Relaxed structures: Cmcm CaAg(010) on Fm-3m Mg2Ge(111)

2 cells of CaAg(010) on 2 of Mg2Ge(111), with [001] along [10-1]; the film is strained by −2.4% and −4.5% in the plane and +3.6% along its normal. The learned potential PET-MAD placed the film on the substrate, for up to three pairs of terminations. DFT then relaxed up to 6 Å on each side of the interface, with the rest of the substrate held and the rest of the film rigid, and the same atoms of each slab alone.

The interface (12 Ag, 12 Ca, 14 Ge and 28 Mg atoms), relaxed in r2SCAN+rVV10:
66
Lattice="4.4848 0 0 0 7.7679 0 0 0 53.76" pbc="T T F"
Mg 4.484 2.59 6.582
Mg 2.242 6.474 6.582
Ge 4.483 0 7.284
Ge 2.241 3.884 7.284
Mg 2.243 1.295 8.283
Mg 0.001 5.179 8.283
Mg 0.001 0 10.081
Mg 2.244 3.884 10.081
Ge 2.243 1.295 11.022
Ge 0 5.179 11.022
Mg 0 2.589 11.921
Mg 2.242 6.473 11.921
Mg 2.242 1.295 13.752
Mg 0 5.179 13.752
Ge 0 2.589 14.668
Ge 2.242 6.473 14.668
Mg 0 0 15.583
Mg 2.242 3.884 15.583
Mg 0 2.589 17.414
Mg 2.242 6.473 17.414
Ge 0 0 18.33
Ge 2.242 3.884 18.33
Mg 2.242 1.295 19.245
Mg 0 5.179 19.245
Mg 0 0 21.076
Mg 2.242 3.884 21.076
Ge 2.242 1.295 21.991
Ge 0 5.179 21.991
Mg 0 2.589 22.907
Mg 2.242 6.473 22.907
Mg 2.242 1.295 24.738
Mg 0 5.179 24.738
Ge 4.484 2.583 25.65
Ge 2.242 6.477 25.66
Mg 2.241 3.883 26.563
Mg 0 7.763 26.622
Mg 4.482 2.647 28.372
Mg 2.24 6.417 28.396
Ge 2.235 3.903 29.352
Ge 0.001 7.723 29.462
Mg 2.246 1.337 29.927
Mg 4.472 5.073 30.385
Ca 2.216 6.946 32.2
Ca 2.217 3.321 32.465
Ag 4.456 1.207 32.951
Ag 4.46 5.194 33.228
Ag 2.213 1.18 34.688
Ag 2.216 5.208 34.916
Ca 4.457 3.137 35.626
Ca 4.456 7.134 35.665
Ca 2.214 1.246 38.099
Ca 2.214 5.13 38.099
Ag 4.456 3.19 38.919
Ag 4.456 7.074 38.919
Ag 2.213 3.187 40.639
Ag 2.213 7.071 40.639
Ca 4.455 1.244 41.458
Ca 4.455 5.128 41.458
Ca 2.214 3.185 43.894
Ca 2.214 7.069 43.894
Ag 4.458 1.246 44.705
Ag 4.458 5.13 44.705
Ag 2.217 1.241 46.389
Ag 2.217 5.125 46.389
Ca 4.46 3.182 47.235
Ca 4.46 7.066 47.235

The strained slab of Cmcm CaAg(010) alone (12 Ag and 12 Ca atoms), relaxed in r2SCAN+rVV10:
24
Lattice="4.4848 0 0 0 7.7679 0 0 0 28" pbc="T T F"
Ca 2.205 3.182 6.543
Ca 2.205 7.066 6.543
Ag 4.447 1.241 7.389
Ag 4.447 5.125 7.389
Ag 2.205 1.243 9.074
Ag 2.205 5.127 9.074
Ca 4.446 3.183 9.884
Ca 4.446 7.067 9.884
Ca 2.204 1.241 12.321
Ca 2.204 5.125 12.321
Ag 4.447 3.185 13.141
Ag 4.447 7.069 13.141
Ag 2.204 3.182 14.86
Ag 2.204 7.066 14.86
Ca 4.446 1.239 15.68
Ca 4.446 5.123 15.68
Ca 2.204 3.18 18.116
Ca 2.204 7.064 18.116
Ag 4.448 1.24 18.927
Ag 4.448 5.124 18.927
Ag 2.208 1.236 20.611
Ag 2.208 5.12 20.611
Ca 4.45 3.177 21.456
Ca 4.45 7.061 21.456
